Relaxed structures from a DFT study of the etch step (*O)Si(OH)3 + H2O(g) → *OH + Si(OH)4(g) (H2O breaking the last Si-O back bond; once the site has reacted with 1 H2O) on α-quartz SiO2(0001) with 9.7 geminal silanols per nm²

They can include metastable forms, forms that only their symmetry keeps from distorting, and reference structures, such as a clean host or a free molecule. Many lattices were held, and may come from another functional. Learned potentials proposed many of the starting structures, and made any amorphous part.

A slab (30 H, 85 O and 35 Si atoms), relaxed in r2SCAN+rVV10 with the first 56 atoms held:
150
Lattice="12.8783 0 0 -6.4392 11.153 0 0 0 25" pbc="T T F"
O 4.898 0.035 6
H 0.004 0.703 6.009
O 0.299 1.628 6
H 8.283 2.296 6.009
O 8.578 3.221 6
H 3.683 3.89 6.009
O 3.978 4.815 6
H -0.916 5.483 6.009
O -0.621 6.408 6
H 7.363 7.076 6.009
O 7.658 8.001 6
H 2.764 8.669 6.009
O 3.058 9.595 6
H -1.836 10.263 6.009
H 6.634 0.006 6.192
H 2.035 1.599 6.192
H 10.314 3.192 6.192
H 5.714 4.786 6.192
H 1.115 6.379 6.192
H -3.484 7.972 6.192
H 4.794 9.565 6.192
O 7.541 0.274 6.441
O 2.942 1.867 6.441
O -1.658 3.46 6.441
O 6.621 5.053 6.441
O 2.022 6.647 6.441
O -2.578 8.24 6.441
O 5.701 9.833 6.441
Si 4.106 0.968 7.098
Si -0.493 2.562 7.098
Si 7.786 4.155 7.098
Si 3.187 5.748 7.098
Si -1.413 7.341 7.098
Si 6.866 8.935 7.098
Si 2.267 10.528 7.098
O 9.677 0.513 7.697
O 5.077 2.107 7.697
O 0.478 3.7 7.697
O 8.757 5.293 7.697
O 4.157 6.887 7.697
O -0.442 8.48 7.697
O -5.042 10.073 7.697
O -0.869 1.538 8.291
O 7.41 3.131 8.291
O 2.81 4.724 8.291
O -1.789 6.317 8.291
O 6.49 7.911 8.291
O 1.891 9.504 8.291
O -2.709 11.097 8.291
Si 10.744 0.739 8.89
Si 6.144 2.333 8.89
Si 1.545 3.926 8.89
Si -3.054 5.519 8.89
Si 5.225 7.113 8.89
Si 0.625 8.706 8.89
Si -3.974 10.299 8.89
O 6.633 0.909 9.467
O 2.043 2.523 9.518
O 10.302 4.103 9.488
O 5.703 5.696 9.493
O 1.113 7.29 9.48
O -3.495 8.882 9.488
O 4.781 10.468 9.472
O 10.057 1.576 10.089
O 5.475 3.16 10.105
O 0.849 4.768 10.084
O 9.146 6.363 10.1
O 4.491 7.934 10.067
O -0.056 9.54 10.096
O -4.647 11.139 10.093
Si 1.743 1.474 10.716
Si 10.014 3.069 10.698
Si 5.419 4.659 10.7
Si 0.828 6.261 10.692
Si -3.779 7.859 10.706
Si 4.43 9.429 10.66
Si -0.103 11.041 10.682
O 4.868 0.12 11.311
O 0.268 1.698 11.332
O 2.958 9.685 11.27
O 8.558 3.299 11.356
O 3.956 4.845 11.356
O -0.623 6.51 11.359
O 7.652 8.111 11.382
O 7.431 0.136 11.847
O -1.738 3.297 11.836
O 6.547 4.899 11.833
O 1.965 6.475 11.823
O -2.645 8.106 11.841
O 5.506 9.608 11.838
O 2.852 1.655 11.889
Si 2.326 10.606 12.443
Si 4.162 0.943 12.505
Si -0.432 2.602 12.475
Si 7.847 4.208 12.49
Si 3.259 5.777 12.483
Si -1.328 7.428 12.488
Si 6.857 9.014 12.473
O 9.84 0.549 12.929
H -4.185 10.26 12.901
O 0.63 3.707 12.978
O 8.9 5.304 13.029
O 4.341 6.855 12.987
O -0.28 8.528 13.033
O -5.151 10.284 12.954
O 5.182 2.003 13.148
O 1.951 9.73 13.748
O -2.721 11.028 13.653
O -0.855 1.747 13.778
O 7.394 3.328 13.763
O 2.813 4.926 13.784
O -1.766 6.555 13.775
O 6.482 8.15 13.784
Si 10.748 0.861 14.246
Si 6.188 2.428 14.347
Si 1.546 4.049 14.27
Si -3.042 5.703 14.291
Si 5.254 7.224 14.28
Si 0.736 8.806 14.274
O 1.495 7.501 14.858
O 4.979 10.73 14.943
O 7.008 1.213 15.04
O 2.255 2.79 14.997
O 6.033 5.99 14.979
H -5.406 10.923 14.976
O -2.342 4.462 15.059
H 1.054 6.657 15.098
H 4.554 9.871 15.131
O 9.845 1.803 15.237
H 10.155 3.565 15.169
H 5.638 5.121 15.196
Si -3.161 10.808 15.21
H 6.589 0.379 15.327
H 8.892 1.59 15.263
H 1.797 1.969 15.258
H -0.325 4.79 15.271
O 0.635 4.963 15.281
H 8.01 6.536 15.269
O 8.97 6.705 15.255
H 3.352 7.864 15.253
O 4.304 8.078 15.3
H 4.385 3.136 15.433
O 5.324 3.379 15.363
O -0.053 9.654 15.421
O 1.754 0.135 15.515
H -3.351 8.47 15.472
O -2.819 9.279 15.622
H -0.961 9.359 15.627
O 4.273 0.63 16.05
H 4.189 0.675 17.006

A slab (32 H, 86 O and 35 Si atoms), relaxed in r2SCAN+rVV10 with the first 56 atoms held:
153
Lattice="12.8783 0 0 -6.4392 11.153 0 0 0 25" pbc="T T F"
O 4.898 0.035 6
H 0.004 0.703 6.009
O 0.299 1.628 6
H 8.283 2.296 6.009
O 8.578 3.221 6
H 3.683 3.89 6.009
O 3.978 4.815 6
H -0.916 5.483 6.009
O -0.621 6.408 6
H 7.363 7.076 6.009
O 7.658 8.001 6
H 2.764 8.669 6.009
O 3.058 9.595 6
H -1.836 10.263 6.009
H 6.634 0.006 6.192
H 2.035 1.599 6.192
H 10.314 3.192 6.192
H 5.714 4.786 6.192
H 1.115 6.379 6.192
H -3.484 7.972 6.192
H 4.794 9.565 6.192
O 7.541 0.274 6.441
O 2.942 1.867 6.441
O -1.658 3.46 6.441
O 6.621 5.053 6.441
O 2.022 6.647 6.441
O -2.578 8.24 6.441
O 5.701 9.833 6.441
Si 4.106 0.968 7.098
Si -0.493 2.562 7.098
Si 7.786 4.155 7.098
Si 3.187 5.748 7.098
Si -1.413 7.341 7.098
Si 6.866 8.935 7.098
Si 2.267 10.528 7.098
O 9.677 0.513 7.697
O 5.077 2.107 7.697
O 0.478 3.7 7.697
O 8.757 5.293 7.697
O 4.157 6.887 7.697
O -0.442 8.48 7.697
O -5.042 10.073 7.697
O -0.869 1.538 8.291
O 7.41 3.131 8.291
O 2.81 4.724 8.291
O -1.789 6.317 8.291
O 6.49 7.911 8.291
O 1.891 9.504 8.291
O -2.709 11.097 8.291
Si 10.744 0.739 8.89
Si 6.144 2.333 8.89
Si 1.545 3.926 8.89
Si -3.054 5.519 8.89
Si 5.225 7.113 8.89
Si 0.625 8.706 8.89
Si -3.974 10.299 8.89
O 4.805 10.458 9.427
O 6.588 0.912 9.513
O 2.059 2.531 9.519
O 10.306 4.101 9.481
O 5.703 5.693 9.478
O 1.093 7.288 9.49
O -3.477 8.897 9.516
O 1.794 0.001 10.084
O 10.05 1.553 10.088
O 5.463 3.168 10.095
O 0.852 4.768 10.085
O 9.146 6.382 10.097
O 4.501 7.928 10.071
O -0.065 9.54 10.1
Si 4.447 9.437 10.625
Si 1.759 1.483 10.722
Si 9.995 3.052 10.671
Si 5.41 4.664 10.687
Si 0.835 6.253 10.702
Si -3.765 7.871 10.731
Si -0.126 11.029 10.725
O 2.964 9.711 11.192
O 0.281 1.739 11.319
O 8.503 3.258 11.252
O 4.87 0.071 11.436
O 3.955 4.857 11.355
O -0.607 6.465 11.405
O 7.706 8.176 11.461
O -1.789 3.263 11.835
O 6.549 4.914 11.81
O 1.974 6.495 11.821
O 5.509 9.64 11.803
O 7.432 0.109 11.873
O 2.88 1.675 11.887
O -2.611 8.068 11.877
Si 7.864 4.2 12.397
Si 2.349 10.574 12.411
Si -0.454 2.609 12.464
Si 3.257 5.78 12.487
Si -1.312 7.352 12.547
Si 6.857 9.113 12.501
Si 4.173 0.994 12.572
O 9.843 0.518 12.931
O 8.996 5.25 12.866
O -5.246 10.472 12.905
O 0.548 3.776 12.95
O 4.33 6.856 13.007
O 5.24 2.067 13.132
O -0.304 8.458 13.147
H -4.342 10.402 13.234
H -3.339 8.444 13.58
O 7.477 3.361 13.715
O 2.026 9.609 13.663
O 3.708 0.079 13.845
O -0.844 1.719 13.755
O 2.78 4.917 13.767
O -1.83 6.503 13.825
O 6.436 8.221 13.78
Si 10.779 0.812 14.233
Si 1.482 4.08 14.241
Si -3.019 5.468 14.225
Si 6.274 2.471 14.319
Si 5.261 7.244 14.28
Si 0.783 8.809 14.307
O -3.785 8.638 14.419
O -2.19 4.228 14.835
H -4.091 7.769 14.76
O 2.105 2.774 14.939
O 6.08 6.001 14.93
O 5.015 10.681 14.919
O 7.064 1.257 15.036
O 1.465 7.53 15.017
H 10.286 3.362 15.089
H 4.577 9.839 15.145
H -5.291 10.892 15.143
H 6.78 0.317 15.151
H -0.359 4.809 15.245
H 5.683 5.127 15.153
H 7.88 5.974 15.221
H 1.027 6.66 15.172
H 8.917 1.559 15.253
O 9.882 1.725 15.26
H 1.579 2.044 15.303
O 0.596 5.015 15.256
O 8.845 6.144 15.314
H 3.367 7.817 15.327
O 4.317 8.039 15.35
O 5.492 3.464 15.358
O 0.118 9.852 15.365
Si 3.383 0.053 15.453
O 1.788 0.204 15.704
H 4.692 3.058 15.733
H -2.797 9.106 15.673
H -0.798 9.724 15.72
O -2.385 9.877 16.135
O 4.14 1.283 16.218
H 4.678 1.011 16.968

A slab (32 H, 86 O and 35 Si atoms), relaxed in r2SCAN+rVV10 with the first 56 atoms held:
153
Lattice="12.8783 0 0 -6.4392 11.153 0 0 0 25" pbc="T T F"
O 4.898 0.035 6
H 0.004 0.703 6.009
O 0.299 1.628 6
H 8.283 2.296 6.009
O 8.578 3.221 6
H 3.683 3.89 6.009
O 3.978 4.815 6
H -0.916 5.483 6.009
O -0.621 6.408 6
H 7.363 7.076 6.009
O 7.658 8.001 6
H 2.764 8.669 6.009
O 3.058 9.595 6
H -1.836 10.263 6.009
H 6.634 0.006 6.192
H 2.035 1.599 6.192
H 10.314 3.192 6.192
H 5.714 4.786 6.192
H 1.115 6.379 6.192
H -3.484 7.972 6.192
H 4.794 9.565 6.192
O 7.541 0.274 6.441
O 2.942 1.867 6.441
O -1.658 3.46 6.441
O 6.621 5.053 6.441
O 2.022 6.647 6.441
O -2.578 8.24 6.441
O 5.701 9.833 6.441
Si 4.106 0.968 7.098
Si -0.493 2.562 7.098
Si 7.786 4.155 7.098
Si 3.187 5.748 7.098
Si -1.413 7.341 7.098
Si 6.866 8.935 7.098
Si 2.267 10.528 7.098
O 9.677 0.513 7.697
O 5.077 2.107 7.697
O 0.478 3.7 7.697
O 8.757 5.293 7.697
O 4.157 6.887 7.697
O -0.442 8.48 7.697
O -5.042 10.073 7.697
O -0.869 1.538 8.291
O 7.41 3.131 8.291
O 2.81 4.724 8.291
O -1.789 6.317 8.291
O 6.49 7.911 8.291
O 1.891 9.504 8.291
O -2.709 11.097 8.291
Si 10.744 0.739 8.89
Si 6.144 2.333 8.89
Si 1.545 3.926 8.89
Si -3.054 5.519 8.89
Si 5.225 7.113 8.89
Si 0.625 8.706 8.89
Si -3.974 10.299 8.89
O 6.6 0.907 9.492
O 2.059 2.53 9.513
O 10.294 4.109 9.507
O 5.711 5.701 9.487
O 1.113 7.286 9.471
O -3.473 8.901 9.525
O 4.796 10.463 9.454
O 4.458 7.924 10.047
O 1.778 -0.001 10.074
O 10.07 1.571 10.095
O 5.47 3.165 10.098
O 0.855 4.77 10.091
O 9.153 6.381 10.103
O -0.069 9.528 10.097
Si 4.382 9.423 10.62
Si 1.747 1.483 10.71
Si 10.012 3.061 10.709
Si 5.416 4.662 10.689
Si 0.843 6.265 10.689
Si -3.786 7.869 10.729
Si -0.157 11.026 10.697
O 2.893 9.719 11.16
O 4.811 0.058 11.327
O 0.265 1.739 11.3
O 8.536 3.251 11.337
O 3.954 4.856 11.344
O -0.607 6.519 11.368
O 7.651 8.158 11.401
O 6.553 4.902 11.812
O 1.979 6.502 11.815
O 5.4 9.552 11.848
O 7.366 0.11 11.876
O 2.849 1.654 11.888
O -1.75 3.298 11.858
O -2.672 8.067 11.922
Si 2.292 10.579 12.394
Si -0.436 2.588 12.481
Si 7.818 4.155 12.47
Si 3.271 5.795 12.474
Si -1.323 7.371 12.528
Si 6.8 9.064 12.458
Si 4.086 0.838 12.557
O -5.323 10.429 12.833
O 9.791 0.529 12.893
O 0.625 3.669 13.038
O 8.908 5.211 13.019
O 4.376 6.854 12.973
H -4.348 10.511 12.95
O -0.343 8.493 13.146
O 5.16 1.831 13.228
O -2.936 10.93 13.62
O -0.87 1.67 13.737
O 7.323 3.29 13.727
H -3.182 8.783 13.678
O 1.993 9.615 13.65
O 2.811 4.955 13.77
O -1.789 6.464 13.781
O 6.505 8.177 13.782
Si 10.711 0.816 14.208
Si 1.583 4.042 14.294
Si -3.025 5.548 14.286
Si 5.293 7.217 14.264
Si 0.772 8.782 14.303
Si 6.163 2.366 14.374
H 1.043 0.163 14.507
O -3.375 8.9 14.629
O 6.096 5.968 14.928
O 1.517 7.482 14.908
O 4.891 10.677 14.918
O 2.346 2.824 15.023
O -2.304 4.326 15.037
O 7.097 1.26 15.113
H -3.658 8.025 15.069
H 4.475 9.815 15.1
H 8.87 1.605 15.231
O 9.835 1.788 15.195
H 1.954 1.928 15.183
H 10.204 3.415 15.152
H 5.679 5.115 15.168
H 1.075 6.642 15.161
O 1.627 0.317 15.272
H -0.275 4.751 15.328
O 0.677 4.955 15.313
H 7.978 6.315 15.265
O 8.941 6.501 15.282
H 3.384 7.783 15.273
O 4.334 8.012 15.319
Si -3.419 10.562 15.306
H 6.801 0.369 15.367
H 4.326 3.138 15.368
O 5.285 3.321 15.369
O 0.125 9.687 15.483
H -0.796 10.008 15.487
O 4.446 0.121 15.817
H 4.471 0.097 16.783
O -3.704 9.841 16.806
H -4.609 9.943 17.111

A slab (32 H, 86 O and 35 Si atoms), relaxed in r2SCAN+rVV10 with the first 56 atoms held:
153
Lattice="12.8783 0 0 -6.4392 11.153 0 0 0 25" pbc="T T F"
O 4.898 0.035 6
H 0.004 0.703 6.009
O 0.299 1.628 6
H 8.283 2.296 6.009
O 8.578 3.221 6
H 3.683 3.89 6.009
O 3.978 4.815 6
H -0.916 5.483 6.009
O -0.621 6.408 6
H 7.363 7.076 6.009
O 7.658 8.001 6
H 2.764 8.669 6.009
O 3.058 9.595 6
H -1.836 10.263 6.009
H 6.634 0.006 6.192
H 2.035 1.599 6.192
H 10.314 3.192 6.192
H 5.714 4.786 6.192
H 1.115 6.379 6.192
H -3.484 7.972 6.192
H 4.794 9.565 6.192
O 7.541 0.274 6.441
O 2.942 1.867 6.441
O -1.658 3.46 6.441
O 6.621 5.053 6.441
O 2.022 6.647 6.441
O -2.578 8.24 6.441
O 5.701 9.833 6.441
Si 4.106 0.968 7.098
Si -0.493 2.562 7.098
Si 7.786 4.155 7.098
Si 3.187 5.748 7.098
Si -1.413 7.341 7.098
Si 6.866 8.935 7.098
Si 2.267 10.528 7.098
O 9.677 0.513 7.697
O 5.077 2.107 7.697
O 0.478 3.7 7.697
O 8.757 5.293 7.697
O 4.157 6.887 7.697
O -0.442 8.48 7.697
O -5.042 10.073 7.697
O -0.869 1.538 8.291
O 7.41 3.131 8.291
O 2.81 4.724 8.291
O -1.789 6.317 8.291
O 6.49 7.911 8.291
O 1.891 9.504 8.291
O -2.709 11.097 8.291
Si 10.744 0.739 8.89
Si 6.144 2.333 8.89
Si 1.545 3.926 8.89
Si -3.054 5.519 8.89
Si 5.225 7.113 8.89
Si 0.625 8.706 8.89
Si -3.974 10.299 8.89
O 6.706 0.917 9.424
O 2.027 2.519 9.522
O 10.293 4.11 9.51
O 5.692 5.69 9.491
O 1.103 7.291 9.491
O -3.497 8.883 9.489
O 4.777 10.472 9.489
O 10.053 1.58 10.087
O 5.474 3.148 10.11
O 0.849 4.765 10.084
O 9.126 6.372 10.091
O 4.514 7.941 10.079
O -0.059 9.543 10.085
O -4.659 11.133 10.092
Si -0.081 11.057 10.628
Si 1.713 1.466 10.713
Si 10.005 3.066 10.712
Si 5.414 4.652 10.699
Si 0.823 6.254 10.697
Si -3.793 7.865 10.71
Si 4.446 9.434 10.685
O 4.867 0.209 11.149
O 0.237 1.673 11.33
O 2.967 9.668 11.297
O 8.547 3.281 11.376
O 3.947 4.831 11.353
O -0.626 6.481 11.375
O 7.666 8.16 11.422
O 7.404 0.11 11.842
O 6.542 4.894 11.832
O 1.956 6.468 11.83
O -2.646 8.088 11.834
O 2.816 1.65 11.894
O -1.749 3.286 11.853
O 5.524 9.631 11.861
Si 4.17 0.945 12.399
Si -0.455 2.565 12.491
Si 7.828 4.193 12.505
Si 3.248 5.759 12.483
Si -1.352 7.393 12.491
Si 6.868 9.046 12.532
Si 2.295 10.582 12.454
O 9.782 0.543 12.95
O 0.629 3.646 12.999
O 4.326 6.841 12.986
O -0.339 8.53 13.035
O 5.181 1.992 13.076
O 8.884 5.283 13.051
O -5.171 10.304 13.092
H -4.19 10.331 13.151
O -2.698 10.952 13.482
O -0.893 1.702 13.782
O 7.349 3.324 13.778
O 2.799 4.907 13.781
O -1.793 6.544 13.79
O 6.462 8.13 13.802
O 1.895 9.707 13.756
H -2.05 10.289 13.752
Si 10.696 0.845 14.265
Si 6.125 2.419 14.323
Si 1.556 3.997 14.28
Si -3.046 5.658 14.313
Si 5.232 7.204 14.284
Si 0.664 8.81 14.288
H -5.207 10.913 14.809
O 1.382 7.514 14.931
O 2.304 2.75 14.99
O -2.309 4.412 15.033
O 5.996 5.959 14.985
O 4.863 10.708 14.994
O 6.915 1.21 15.054
H 0.969 6.643 15.118
H 4.449 9.837 15.133
O 9.807 1.822 15.24
H 1.907 1.881 15.221
H 10.172 3.522 15.17
H 5.575 5.1 15.192
H 6.499 0.369 15.329
H 8.854 1.618 15.275
H 4.25 3.118 15.3
O 5.202 3.331 15.319
H -0.315 4.715 15.287
O 0.642 4.906 15.293
H 7.996 6.445 15.307
O 8.957 6.602 15.325
H 3.321 7.82 15.267
O 4.269 8.046 15.305
O -0.17 9.719 15.358
O 1.615 0.151 15.621
H -1.058 9.431 15.645
H -3.409 8.376 15.653
O -2.97 9.251 15.661
Si -3.609 10.557 16.416
O 4.117 0.406 16.509
H 4.214 0.927 17.309
O -4.127 10.191 17.915
H -5.073 10.263 18.065

A slab (32 H, 86 O and 35 Si atoms), relaxed in r2SCAN+rVV10 with the first 56 atoms held:
153
Lattice="12.8783 0 0 -6.4392 11.153 0 0 0 25" pbc="T T F"
O 4.898 0.035 6
H 0.004 0.703 6.009
O 0.299 1.628 6
H 8.283 2.296 6.009
O 8.578 3.221 6
H 3.683 3.89 6.009
O 3.978 4.815 6
H -0.916 5.483 6.009
O -0.621 6.408 6
H 7.363 7.076 6.009
O 7.658 8.001 6
H 2.764 8.669 6.009
O 3.058 9.595 6
H -1.836 10.263 6.009
H 6.634 0.006 6.192
H 2.035 1.599 6.192
H 10.314 3.192 6.192
H 5.714 4.786 6.192
H 1.115 6.379 6.192
H -3.484 7.972 6.192
H 4.794 9.565 6.192
O 7.541 0.274 6.441
O 2.942 1.867 6.441
O -1.658 3.46 6.441
O 6.621 5.053 6.441
O 2.022 6.647 6.441
O -2.578 8.24 6.441
O 5.701 9.833 6.441
Si 4.106 0.968 7.098
Si -0.493 2.562 7.098
Si 7.786 4.155 7.098
Si 3.187 5.748 7.098
Si -1.413 7.341 7.098
Si 6.866 8.935 7.098
Si 2.267 10.528 7.098
O 9.677 0.513 7.697
O 5.077 2.107 7.697
O 0.478 3.7 7.697
O 8.757 5.293 7.697
O 4.157 6.887 7.697
O -0.442 8.48 7.697
O -5.042 10.073 7.697
O -0.869 1.538 8.291
O 7.41 3.131 8.291
O 2.81 4.724 8.291
O -1.789 6.317 8.291
O 6.49 7.911 8.291
O 1.891 9.504 8.291
O -2.709 11.097 8.291
Si 10.744 0.739 8.89
Si 6.144 2.333 8.89
Si 1.545 3.926 8.89
Si -3.054 5.519 8.89
Si 5.225 7.113 8.89
Si 0.625 8.706 8.89
Si -3.974 10.299 8.89
O 6.646 0.91 9.456
O 2.048 2.529 9.531
O 10.32 4.101 9.471
O 5.684 5.694 9.505
O 1.118 7.3 9.501
O -3.499 8.879 9.482
O 4.782 10.468 9.468
O 10.044 1.57 10.082
O 5.472 3.154 10.107
O 0.846 4.772 10.078
O 9.147 6.359 10.102
O 4.487 7.935 10.064
O -0.064 9.55 10.091
O -4.637 11.142 10.098
Si 1.745 1.475 10.726
Si 9.996 3.068 10.672
Si 5.401 4.651 10.709
Si 0.828 6.258 10.703
Si -3.781 7.858 10.704
Si 4.424 9.429 10.654
Si -0.098 11.053 10.677
O 4.885 0.177 11.312
O 0.258 1.695 11.32
O 8.527 3.321 11.281
O 2.951 9.686 11.262
O 3.936 4.812 11.375
O -0.625 6.507 11.365
O 7.65 8.111 11.378
O 7.434 0.145 11.842
O -1.781 3.274 11.836
O 6.522 4.894 11.848
O 1.958 6.447 11.848
O -2.644 8.11 11.833
O 5.497 9.607 11.832
O 2.838 1.652 11.92
Si 2.324 10.608 12.438
Si 4.159 0.943 12.533
Si -0.467 2.584 12.457
Si 7.835 4.185 12.459
Si 3.238 5.726 12.517
Si -1.335 7.426 12.49
Si 6.847 9.013 12.466
O 9.841 0.547 12.924
H -4.198 10.269 12.914
O 0.572 3.715 12.951
O 8.887 5.272 13.016
O 4.329 6.782 13.041
O -0.283 8.518 13.043
O -5.168 10.284 12.952
O 5.121 2.005 13.264
O -2.724 10.963 13.616
O 7.42 3.236 13.686
O 1.95 9.731 13.741
O -0.856 1.728 13.77
O 2.762 4.855 13.803
O -1.794 6.551 13.767
O 6.464 8.144 13.769
Si 10.748 0.842 14.245
Si 1.427 4.074 14.268
Si -3.066 5.691 14.279
Si 5.266 7.2 14.3
Si 0.741 8.806 14.275
Si 6.234 2.392 14.385
O 1.509 7.507 14.861
O 4.98 10.707 14.931
H -5.356 10.891 14.911
O 7.045 1.148 15.032
O -2.348 4.457 15.049
O 6.096 6.006 15.006
H 1.606 1.879 15.128
O 1.93 2.805 15.144
H 1.043 6.669 15.085
H 4.556 9.851 15.132
O 9.855 1.782 15.247
H 10.155 3.558 15.166
H -0.418 4.883 15.246
O 0.542 5.066 15.222
H 5.77 5.103 15.226
O 8.938 6.68 15.241
Si -3.128 10.787 15.198
H 6.616 0.326 15.342
H 8.904 1.559 15.28
H 7.975 6.509 15.251
H 3.36 7.846 15.258
O 4.314 8.048 15.324
H -3.355 8.451 15.432
O -0.043 9.647 15.429
O 1.777 0.142 15.46
O 5.592 3.43 15.464
O -2.82 9.25 15.604
H -0.941 9.348 15.664
O 4.32 0.559 16.05
H 4.915 3.172 16.121
H 2.82 2.956 16.579
H 3.987 1.203 16.702
O 3.573 2.829 17.206
H 3.337 3.213 18.054

A slab (32 H, 86 O and 35 Si atoms), relaxed in r2SCAN+rVV10 with the first 56 atoms held:
153
Lattice="12.8783 0 0 -6.4392 11.153 0 0 0 25" pbc="T T F"
O 4.898 0.035 6
H 0.004 0.703 6.009
O 0.299 1.628 6
H 8.283 2.296 6.009
O 8.578 3.221 6
H 3.683 3.89 6.009
O 3.978 4.815 6
H -0.916 5.483 6.009
O -0.621 6.408 6
H 7.363 7.076 6.009
O 7.658 8.001 6
H 2.764 8.669 6.009
O 3.058 9.595 6
H -1.836 10.263 6.009
H 6.634 0.006 6.192
H 2.035 1.599 6.192
H 10.314 3.192 6.192
H 5.714 4.786 6.192
H 1.115 6.379 6.192
H -3.484 7.972 6.192
H 4.794 9.565 6.192
O 7.541 0.274 6.441
O 2.942 1.867 6.441
O -1.658 3.46 6.441
O 6.621 5.053 6.441
O 2.022 6.647 6.441
O -2.578 8.24 6.441
O 5.701 9.833 6.441
Si 4.106 0.968 7.098
Si -0.493 2.562 7.098
Si 7.786 4.155 7.098
Si 3.187 5.748 7.098
Si -1.413 7.341 7.098
Si 6.866 8.935 7.098
Si 2.267 10.528 7.098
O 9.677 0.513 7.697
O 5.077 2.107 7.697
O 0.478 3.7 7.697
O 8.757 5.293 7.697
O 4.157 6.887 7.697
O -0.442 8.48 7.697
O -5.042 10.073 7.697
O -0.869 1.538 8.291
O 7.41 3.131 8.291
O 2.81 4.724 8.291
O -1.789 6.317 8.291
O 6.49 7.911 8.291
O 1.891 9.504 8.291
O -2.709 11.097 8.291
Si 10.744 0.739 8.89
Si 6.144 2.333 8.89
Si 1.545 3.926 8.89
Si -3.054 5.519 8.89
Si 5.225 7.113 8.89
Si 0.625 8.706 8.89
Si -3.974 10.299 8.89
O 6.626 0.913 9.479
O 2.044 2.524 9.522
O 10.317 4.096 9.462
O 5.702 5.705 9.521
O 1.116 7.3 9.502
O -3.497 8.877 9.478
O 4.781 10.463 9.452
O 10.049 1.565 10.087
O 5.466 3.164 10.099
O 0.855 4.77 10.081
O 9.148 6.355 10.104
O 4.49 7.938 10.066
O -0.066 9.553 10.091
O -4.646 11.14 10.092
Si 4.437 9.435 10.648
Si 1.735 1.474 10.718
Si 9.998 3.068 10.667
Si 5.408 4.654 10.718
Si 0.83 6.256 10.703
Si -3.781 7.856 10.698
Si -0.113 11.048 10.697
O 0.249 1.701 11.312
O 8.528 3.314 11.273
O -0.637 6.479 11.345
O 2.97 9.696 11.271
O 4.879 0.153 11.366
O 3.941 4.837 11.37
O 7.651 8.106 11.373
O -1.784 3.284 11.831
O 1.957 6.462 11.848
O -2.64 8.11 11.824
O 5.523 9.64 11.81
O 7.433 0.139 11.855
O 2.828 1.656 11.907
O 6.519 4.859 11.878
Si -0.462 2.603 12.448
Si 6.867 9.036 12.45
Si 2.332 10.611 12.44
Si 7.842 4.151 12.473
Si 3.245 5.747 12.516
Si -1.336 7.406 12.469
Si 4.144 0.976 12.552
O 0.571 3.741 12.929
H -4.158 10.244 12.921
O -5.124 10.3 12.913
O 9.825 0.563 12.952
O 8.886 5.239 13.042
O 4.335 6.806 13.044
O -0.252 8.481 12.991
O 5.116 2.078 13.206
O 7.455 3.158 13.685
O 1.945 9.737 13.745
O -2.715 11.07 13.712
O -0.852 1.749 13.763
O 2.769 4.871 13.793
O -1.798 6.551 13.756
O 6.467 8.194 13.761
Si 1.446 4.064 14.249
Si 0.739 8.783 14.241
Si 10.765 0.856 14.251
Si -3.063 5.692 14.291
Si 5.28 7.238 14.296
Si 6.166 2.473 14.38
O 1.493 7.509 14.881
O 5 10.72 14.925
H 6.625 0.25 15.031
O 2.001 2.763 15.034
O 6.125 6.06 15.004
H -5.418 10.831 14.98
O -2.33 4.478 15.076
H 1.045 6.658 15.098
H 4.583 9.859 15.13
H 1.559 1.902 15.158
H 10.181 3.579 15.204
O 0.566 5.036 15.226
H 5.802 5.145 15.211
H 7.969 6.518 15.247
O 8.934 6.689 15.235
O 6.702 1.201 15.251
O 9.899 1.801 15.277
H -0.392 4.851 15.272
H 3.382 7.869 15.291
O 4.329 8.1 15.312
O -0.103 9.663 15.33
Si -3.181 10.785 15.264
H 8.96 1.589 15.386
O 5.548 3.563 15.392
H -3.372 8.424 15.433
O 1.716 0.08 15.524
O -2.823 9.227 15.539
H -1.007 9.338 15.528
H 4.843 3.377 16.099
H 5.063 0.63 16.191
O 4.104 0.547 16.298
H 2.974 3.109 16.518
O 3.71 3.227 17.151
H 3.824 2.332 17.497
